Relaxed structures: V6RuCo

In V6RuCo, every V atom was replaced by Mo, Ta or W. Each began in the structure of V6RuCo, and the atoms and the lattice relaxed within its symmetry.

V6RuCo (Pm-3), relaxed in optPBE-vdW (VASP):
{"group": "Pm-3", "cell": {"a": 4.719}, "sites": [["Co", "1a", 0, 0, 0], ["Ru", "1b", 0.5, 0.5, 0.5], ["V", "6f", 0, 0.5, 0.247]]}

V6RuCo (Pm-3), relaxed in optB86b-vdW (VASP):
{"group": "Pm-3", "cell": {"a": 4.683}, "sites": [["Co", "1a", 0, 0, 0], ["Ru", "1b", 0.5, 0.5, 0.5], ["V", "6f", 0, 0.5, 0.247]]}

Mo6RuCo (Pm-3), spin-polarized, relaxed in PBEsol (our DFT code):
{"group": "Pm-3", "cell": {"a": 4.883}, "sites": [["Co", "1a", 0, 0, 0], ["Mo", "6f", 0, 0.5, 0.2481], ["Ru", "1b", 0.5, 0.5, 0.5]]}

Mo6RuCo (Pm-3), spin-polarized, relaxed in optPBE-vdW (VASP):
{"group": "Pm-3", "cell": {"a": 4.949}, "sites": [["Co", "1a", 0, 0, 0], ["Mo", "6f", 0, 0.5, 0.2478], ["Ru", "1b", 0.5, 0.5, 0.5]]}

Mo6RuCo (Pm-3), spin-polarized, relaxed in optB86b-vdW (VASP):
{"group": "Pm-3", "cell": {"a": 4.906}, "sites": [["Co", "1a", 0, 0, 0], ["Mo", "6f", 0, 0.5, 0.2481], ["Ru", "1b", 0.5, 0.5, 0.5]]}

Mo6RuCo (Pm-3), spin-polarized, relaxed in r2SCAN+rVV10 (our DFT code):
{"group": "Pm-3", "cell": {"a": 4.908}, "sites": [["Co", "1a", 0, 0, 0], ["Mo", "6f", 0, 0.5, 0.2473], ["Ru", "1b", 0.5, 0.5, 0.5]]}

Mo6RuCo (Pm-3), spin-polarized, relaxed in HSE06 (our DFT code) (doubtful):
{"group": "Pm-3", "cell": {"a": 4.907}, "sites": [["Co", "1a", 0, 0, 0], ["Mo", "6f", 0, 0.5, 0.2479], ["Ru", "1b", 0.5, 0.5, 0.5]]}

Mo6RuCo (Pm-3), spin-polarized, relaxed in HISS (our DFT code) (doubtful):
{"group": "Pm-3", "cell": {"a": 4.901}, "sites": [["Co", "1a", 0, 0, 0], ["Mo", "6f", 0, 0.5, 0.2482], ["Ru", "1b", 0.5, 0.5, 0.5]]}

Ta6RuCo (Pm-3), relaxed in PBEsol (our DFT code):
{"group": "Pm-3", "cell": {"a": 5.068}, "sites": [["Co", "1a", 0, 0, 0], ["Ru", "1b", 0.5, 0.5, 0.5], ["Ta", "6f", 0, 0.5, 0.2496]]}

Ta6RuCo (Pm-3), relaxed in optPBE-vdW (VASP):
{"group": "Pm-3", "cell": {"a": 5.135}, "sites": [["Co", "1a", 0, 0, 0], ["Ru", "1b", 0.5, 0.5, 0.5], ["Ta", "6f", 0, 0.5, 0.2496]]}

Ta6RuCo (Pm-3), relaxed in optB86b-vdW (VASP):
{"group": "Pm-3", "cell": {"a": 5.096}, "sites": [["Co", "1a", 0, 0, 0], ["Ru", "1b", 0.5, 0.5, 0.5], ["Ta", "6f", 0, 0.5, 0.2496]]}

Ta6RuCo (Pm-3), relaxed in r2SCAN+rVV10 (our DFT code):
{"group": "Pm-3", "cell": {"a": 5.081}, "sites": [["Co", "1a", 0, 0, 0], ["Ru", "1b", 0.5, 0.5, 0.5], ["Ta", "6f", 0, 0.5, 0.2496]]}

Ta6RuCo (Pm-3), relaxed in HSE06 (our DFT code):
{"group": "Pm-3", "cell": {"a": 5.088}, "sites": [["Co", "1a", 0, 0, 0], ["Ru", "1b", 0.5, 0.5, 0.5], ["Ta", "6f", 0, 0.5, 0.25]]}

Ta6RuCo (Pm-3), relaxed in HISS (our DFT code):
{"group": "Pm-3", "cell": {"a": 5.075}, "sites": [["Co", "1a", 0, 0, 0], ["Ru", "1b", 0.5, 0.5, 0.5], ["Ta", "6f", 0, 0.5, 0.25]]}

W6RuCo (Pm-3), relaxed in PBEsol (our DFT code):
{"group": "Pm-3", "cell": {"a": 4.915}, "sites": [["Co", "1a", 0, 0, 0], ["Ru", "1b", 0.5, 0.5, 0.5], ["W", "6f", 0, 0.5, 0.2494]]}

W6RuCo (Pm-3), relaxed in optPBE-vdW (VASP):
{"group": "Pm-3", "cell": {"a": 4.978}, "sites": [["Co", "1a", 0, 0, 0], ["Ru", "1b", 0.5, 0.5, 0.5], ["W", "6f", 0, 0.5, 0.2492]]}

W6RuCo (Pm-3), relaxed in optB86b-vdW (VASP):
{"group": "Pm-3", "cell": {"a": 4.927}, "sites": [["Co", "1a", 0, 0, 0], ["Ru", "1b", 0.5, 0.5, 0.5], ["W", "6f", 0, 0.5, 0.2492]]}

W6RuCo (Pm-3), relaxed in r2SCAN+rVV10 (our DFT code):
{"group": "Pm-3", "cell": {"a": 4.923}, "sites": [["Co", "1a", 0, 0, 0], ["Ru", "1b", 0.5, 0.5, 0.5], ["W", "6f", 0, 0.5, 0.2491]]}

W6RuCo (Pm-3), relaxed in HSE06 (our DFT code):
{"group": "Pm-3", "cell": {"a": 4.922}, "sites": [["Co", "1a", 0, 0, 0], ["Ru", "1b", 0.5, 0.5, 0.5], ["W", "6f", 0, 0.5, 0.2488]]}

W6RuCo (Pm-3), relaxed in HISS (our DFT code):
{"group": "Pm-3", "cell": {"a": 4.907}, "sites": [["Co", "1a", 0, 0, 0], ["Ru", "1b", 0.5, 0.5, 0.5], ["W", "6f", 0, 0.5, 0.2484]]}

Mo6RuCo (Pm-3), held on the lattice of V6RuCo, relaxed in r2SCAN (our DFT code):
{"group": "Pm-3", "cell": {"a": 4.685}, "sites": [["Co", "1a", 0, 0, 0], ["Mo", "6f", 0, 0.5, 0.2479], ["Ru", "1b", 0.5, 0.5, 0.5]]}

Mo6RuCo (Pm-3), held on the lattice of V6RuCo, relaxed in PBEsol (our DFT code):
{"group": "Pm-3", "cell": {"a": 4.658}, "sites": [["Co", "1a", 0, 0, 0], ["Mo", "6f", 0, 0.5, 0.248], ["Ru", "1b", 0.5, 0.5, 0.5]]}

Mo6RuCo (Pm-3), held on the lattice of V6RuCo, relaxed in optPBE-vdW (VASP):
{"group": "Pm-3", "cell": {"a": 4.719}, "sites": [["Co", "1a", 0, 0, 0], ["Mo", "6f", 0, 0.5, 0.2479], ["Ru", "1b", 0.5, 0.5, 0.5]]}

Mo6RuCo (Pm-3), held on the lattice of V6RuCo, relaxed in optB86b-vdW (VASP):
{"group": "Pm-3", "cell": {"a": 4.683}, "sites": [["Co", "1a", 0, 0, 0], ["Mo", "6f", 0, 0.5, 0.2479], ["Ru", "1b", 0.5, 0.5, 0.5]]}

Mo6RuCo (Pm-3), held on the lattice of V6RuCo, relaxed in r2SCAN+rVV10 (our DFT code):
{"group": "Pm-3", "cell": {"a": 4.674}, "sites": [["Co", "1a", 0, 0, 0], ["Mo", "6f", 0, 0.5, 0.2478], ["Ru", "1b", 0.5, 0.5, 0.5]]}

Mo6RuCo (Pm-3), held on the lattice of V6RuCo, relaxed in HSE06 (our DFT code):
{"group": "Pm-3", "cell": {"a": 4.657}, "sites": [["Co", "1a", 0, 0, 0], ["Mo", "6f", 0, 0.5, 0.2482], ["Ru", "1b", 0.5, 0.5, 0.5]]}

Mo6RuCo (Pm-3), held on the lattice of V6RuCo, relaxed in HISS (our DFT code):
{"group": "Pm-3", "cell": {"a": 4.639}, "sites": [["Co", "1a", 0, 0, 0], ["Mo", "6f", 0, 0.5, 0.248], ["Ru", "1b", 0.5, 0.5, 0.5]]}
